Relaxed structures: Ba(110) on Al-ended LiAlO2(101) (γ-LiAlO2 structure)

The metal film is strained to fit the substrate, and the learned potential PET-MAD placed it. DFT then relaxed the substrate's upper half and the film's two nearest planes, with the rest of the film rigid.

The substrate's slab alone (36 Al, 36 Li and 72 O atoms), relaxed in r2SCAN+rVV10:
144
Lattice="0 -5.1427 0 24.2421 0 0 0 0 35.1597" pbc="T T F"
Li 1.503 -2.562 5.5
Li 9.584 -2.562 5.5
Li 17.665 -2.562 5.5
O 0.414 -3.87 6.081
O 8.494 -3.87 6.081
O 16.575 -3.87 6.081
Li 0.271 -0.589 6.254
Li 8.352 -0.589 6.254
Li 16.433 -0.589 6.254
O 2.056 -1.148 6.477
O 10.137 -1.148 6.477
O 18.218 -1.148 6.477
Li 2.047 -4.483 6.793
Li 10.128 -4.483 6.793
Li 18.209 -4.483 6.793
Li 5.678 -0.898 7.146
Li 13.758 -0.898 7.146
Li 21.839 -0.898 7.146
O 5.776 -4.098 7.212
O 13.856 -4.098 7.212
O 21.937 -4.098 7.212
Al 7.399 -3.447 7.369
Al 15.48 -3.447 7.369
Al 23.561 -3.447 7.369
O 7.33 -1.665 7.586
O 15.41 -1.665 7.586
O 23.491 -1.665 7.586
O 3.009 -3.438 7.983
O 11.09 -3.438 7.983
O 19.171 -3.438 7.983
Al 2.741 -1.69 7.976
Al 10.822 -1.69 7.976
Al 18.903 -1.69 7.976
Al 4.511 -4.228 8.41
Al 12.592 -4.228 8.41
Al 20.672 -4.228 8.41
O 4.24 -0.852 8.418
O 12.321 -0.852 8.418
O 20.401 -0.852 8.418
O 8.052 -4.273 8.824
O 16.133 -4.273 8.824
O 24.214 -4.273 8.824
Al 8.032 -0.891 9.026
Al 16.112 -0.891 9.026
Al 24.193 -0.891 9.026
O 1.565 -1.52 9.306
O 9.645 -1.52 9.306
O 17.726 -1.52 9.306
Li 1.597 -3.51 9.478
Li 9.677 -3.51 9.478
Li 17.758 -3.51 9.478
O 5.033 -3.651 9.987
O 13.114 -3.651 9.987
O 21.195 -3.651 9.987
Li 5.18 -1.602 9.969
Li 13.261 -1.602 9.969
Li 21.342 -1.602 9.969
Li 6.842 -4.16 10.406
Li 14.923 -4.16 10.406
Li 23.003 -4.16 10.406
O 6.989 -1.081 10.438
O 15.07 -1.081 10.438
O 23.151 -1.081 10.438
Li 2.348 -0.959 10.96
Li 10.429 -0.959 10.96
Li 18.51 -0.959 10.96
O 2.381 -4.075 11.124
O 10.461 -4.075 11.124
O 18.542 -4.075 11.124
Al 4.003 -3.472 11.402
Al 12.084 -3.472 11.402
Al 20.165 -3.472 11.402
O 3.991 -1.72 11.625
O 12.072 -1.72 11.625
O 20.153 -1.72 11.626
O 7.776 -3.424 11.932
O 15.856 -3.423 11.932
O 23.937 -3.424 11.932
Al 7.57 -1.669 11.978
Al 15.65 -1.668 11.979
Al 23.731 -1.668 11.979
Al 1.17 -4.249 12.404
Al 9.251 -4.249 12.404
Al 17.331 -4.249 12.404
O 0.974 -0.862 12.437
O 9.055 -0.862 12.437
O 17.135 -0.862 12.437
O 4.701 -4.293 12.792
O 12.782 -4.293 12.792
O 20.862 -4.293 12.793
Al 4.706 -0.909 13.011
Al 12.786 -0.909 13.01
Al 20.867 -0.909 13.011
O 6.343 -1.496 13.231
O 14.424 -1.496 13.231
O 22.504 -1.497 13.231
Li 6.367 -3.51 13.307
Li 14.449 -3.51 13.308
Li 22.529 -3.511 13.307
Li 1.956 -1.655 13.905
Li 10.037 -1.656 13.905
Li 18.118 -1.655 13.905
O 1.732 -3.665 13.965
O 9.813 -3.667 13.967
O 17.893 -3.665 13.965
Li 3.501 -4.172 14.427
Li 11.583 -4.171 14.425
Li 19.662 -4.171 14.428
O 3.714 -1.077 14.464
O 11.793 -1.076 14.463
O 19.875 -1.077 14.465
Li 15.253 -1.159 14.933
Li 23.331 -1.173 14.935
Li 7.176 -1.149 14.928
O 7.157 -3.948 14.966
O 15.237 -3.942 14.971
O 23.318 -3.937 14.971
Al 0.709 -3.452 15.403
Al 8.787 -3.451 15.403
Al 16.869 -3.451 15.403
O 0.78 -1.703 15.575
O 8.858 -1.701 15.573
O 16.939 -1.701 15.576
O 4.496 -3.42 15.888
O 12.573 -3.419 15.89
O 20.657 -3.419 15.89
Al 5.866 -4.377 15.994
Al 13.944 -4.377 15.994
Al 22.029 -4.377 15.994
Al 4.283 -1.695 16.062
Al 12.36 -1.694 16.062
Al 20.443 -1.695 16.064
O 5.839 -0.896 16.298
O 13.916 -0.894 16.297
O 22 -0.895 16.298
Al 1.643 -0.751 16.733
Al 9.718 -0.748 16.734
Al 17.803 -0.748 16.734
O 1.09 -4.311 16.833
O 9.161 -4.308 16.841
O 17.251 -4.31 16.834
O 3.12 -1.309 17.259
O 11.195 -1.305 17.256
O 19.28 -1.307 17.259

The strained film alone (28 Ba atoms), relaxed in r2SCAN+rVV10:
28
Lattice="0 -5.1427 0 24.2421 0 0 0 0 35.1597" pbc="T T F"
Ba 11.101 -4.337 19.125
Ba 0.642 -3.014 19.106
Ba 7.651 -2.064 19.122
Ba 14.561 -1.456 19.106
Ba 21.438 -0.861 19.099
Ba 4.186 -4.993 19.169
Ba 18.035 -3.699 19.153
Ba 7.698 -4.687 22.536
Ba 14.591 -4.032 22.538
Ba 21.508 -3.382 22.527
Ba 11.145 -1.776 22.523
Ba 0.741 -0.409 22.546
Ba 4.223 -2.498 22.565
Ba 18.043 -1.127 22.563
Ba 11.161 -4.418 26.081
Ba 18.087 -3.683 26.081
Ba 0.771 -2.949 26.081
Ba 7.698 -2.214 26.081
Ba 14.624 -1.48 26.081
Ba 21.55 -0.745 26.081
Ba 4.235 -0.01 26.081
Ba 7.698 -4.786 29.623
Ba 14.624 -4.051 29.623
Ba 21.55 -3.316 29.623
Ba 4.235 -2.582 29.623
Ba 11.161 -1.847 29.623
Ba 18.087 -1.112 29.623
Ba 0.771 -0.378 29.623

The substrate's slab alone (36 Al, 36 Li and 72 O atoms), relaxed in r2SCAN+rVV10:
144
Lattice="0 -5.1427 0 24.2421 0 0 0 0 35.1597" pbc="T T F"
Li 1.503 -2.562 5.5
Li 9.584 -2.562 5.5
Li 17.665 -2.562 5.5
O 0.414 -3.87 6.081
O 8.494 -3.87 6.081
O 16.575 -3.87 6.081
Li 0.271 -0.589 6.254
Li 8.352 -0.589 6.254
Li 16.433 -0.589 6.254
O 2.056 -1.148 6.477
O 10.137 -1.148 6.477
O 18.218 -1.148 6.477
Li 2.047 -4.483 6.793
Li 10.128 -4.483 6.793
Li 18.209 -4.483 6.793
Li 5.678 -0.898 7.146
Li 13.758 -0.898 7.146
Li 21.839 -0.898 7.146
O 5.776 -4.098 7.212
O 13.856 -4.098 7.212
O 21.937 -4.098 7.212
Al 7.399 -3.447 7.369
Al 15.48 -3.447 7.369
Al 23.561 -3.447 7.369
O 7.33 -1.665 7.586
O 15.41 -1.665 7.586
O 23.491 -1.665 7.586
O 3.009 -3.438 7.983
O 11.09 -3.438 7.983
O 19.171 -3.438 7.983
Al 2.741 -1.69 7.976
Al 10.822 -1.69 7.976
Al 18.903 -1.69 7.976
Al 4.511 -4.228 8.41
Al 12.592 -4.228 8.41
Al 20.672 -4.228 8.41
O 4.24 -0.852 8.418
O 12.321 -0.852 8.418
O 20.401 -0.852 8.418
O 8.052 -4.273 8.824
O 16.133 -4.273 8.824
O 24.214 -4.273 8.824
Al 8.032 -0.891 9.026
Al 16.112 -0.891 9.026
Al 24.193 -0.891 9.026
O 1.565 -1.52 9.306
O 9.645 -1.52 9.306
O 17.726 -1.52 9.306
Li 1.597 -3.51 9.478
Li 9.677 -3.51 9.478
Li 17.758 -3.51 9.478
O 5.033 -3.651 9.987
O 13.114 -3.651 9.987
O 21.195 -3.651 9.987
Li 5.18 -1.602 9.969
Li 13.261 -1.602 9.969
Li 21.342 -1.602 9.969
Li 6.842 -4.16 10.406
Li 14.923 -4.16 10.406
Li 23.003 -4.16 10.406
O 6.989 -1.081 10.438
O 15.07 -1.081 10.438
O 23.151 -1.081 10.438
Li 2.348 -0.959 10.96
Li 10.429 -0.959 10.96
Li 18.51 -0.959 10.96
O 2.381 -4.075 11.124
O 10.461 -4.075 11.124
O 18.542 -4.075 11.124
Al 4.003 -3.472 11.402
Al 12.084 -3.472 11.402
Al 20.165 -3.472 11.402
O 3.99 -1.72 11.62
O 12.071 -1.72 11.62
O 20.152 -1.72 11.62
O 7.775 -3.424 11.935
O 15.855 -3.424 11.935
O 23.936 -3.424 11.935
Al 7.569 -1.665 11.981
Al 15.649 -1.665 11.981
Al 23.73 -1.665 11.981
Al 1.17 -4.252 12.404
Al 9.25 -4.252 12.404
Al 17.331 -4.252 12.404
O 0.979 -0.865 12.425
O 9.06 -0.865 12.425
O 17.14 -0.865 12.425
O 4.697 -4.294 12.796
O 12.777 -4.294 12.796
O 20.858 -4.294 12.796
Al 4.698 -0.912 13.008
Al 12.779 -0.912 13.008
Al 20.86 -0.912 13.008
O 6.336 -1.492 13.225
O 14.417 -1.492 13.225
O 22.497 -1.492 13.225
Li 6.371 -3.526 13.284
Li 14.451 -3.526 13.284
Li 22.532 -3.526 13.284
Li 1.936 -1.641 13.914
Li 10.016 -1.641 13.914
Li 18.097 -1.641 13.914
O 1.721 -3.681 13.975
O 9.802 -3.681 13.975
O 17.882 -3.681 13.975
Li 3.493 -4.178 14.427
Li 11.573 -4.178 14.427
Li 19.654 -4.178 14.427
O 3.704 -1.086 14.459
O 11.785 -1.086 14.459
O 19.866 -1.086 14.459
O 7.117 -3.696 15.026
O 15.198 -3.696 15.026
O 23.278 -3.696 15.026
Li 7.043 -1.596 15.018
Li 15.124 -1.596 15.018
Li 23.204 -1.596 15.018
Al 0.731 -3.441 15.426
Al 8.811 -3.441 15.426
Al 16.892 -3.441 15.426
O 0.801 -1.691 15.581
O 8.881 -1.691 15.581
O 16.962 -1.691 15.581
O 4.474 -3.432 15.896
O 12.554 -3.432 15.896
O 20.635 -3.432 15.896
Al 5.866 -4.375 15.961
Al 13.947 -4.375 15.961
Al 22.027 -4.375 15.961
Al 4.265 -1.702 16.06
Al 12.346 -1.702 16.06
Al 20.427 -1.702 16.06
O 5.83 -0.893 16.264
O 13.911 -0.893 16.264
O 21.991 -0.893 16.264
Al 1.642 -0.741 16.747
Al 9.723 -0.741 16.747
Al 17.804 -0.741 16.747
O 1.066 -4.313 16.854
O 9.147 -4.313 16.854
O 17.227 -4.313 16.854
O 3.124 -1.293 17.268
O 11.205 -1.293 17.268
O 19.286 -1.293 17.268

The strained film alone (28 Ba atoms), relaxed in r2SCAN+rVV10:
28
Lattice="0 -5.1427 0 24.2421 0 0 0 0 35.1597" pbc="T T F"
Ba 3.871 -4.995 19.102
Ba 10.798 -4.261 19.102
Ba 17.724 -3.526 19.102
Ba 0.407 -2.791 19.102
Ba 7.333 -2.056 19.102
Ba 14.26 -1.321 19.102
Ba 21.187 -0.587 19.102
Ba 7.325 -4.621 22.518
Ba 14.251 -3.886 22.518
Ba 21.177 -3.151 22.518
Ba 3.861 -2.417 22.518
Ba 10.787 -1.682 22.518
Ba 17.714 -0.948 22.518
Ba 0.398 -0.213 22.518
Ba 3.864 -4.986 26.041
Ba 10.79 -4.251 26.041
Ba 17.716 -3.517 26.041
Ba 0.401 -2.782 26.041
Ba 7.327 -2.047 26.041
Ba 14.253 -1.313 26.041
Ba 21.18 -0.578 26.041
Ba 7.327 -4.619 29.583
Ba 14.253 -3.884 29.583
Ba 21.18 -3.149 29.583
Ba 3.864 -2.415 29.583
Ba 10.79 -1.68 29.583
Ba 17.716 -0.945 29.583
Ba 0.401 -0.211 29.583
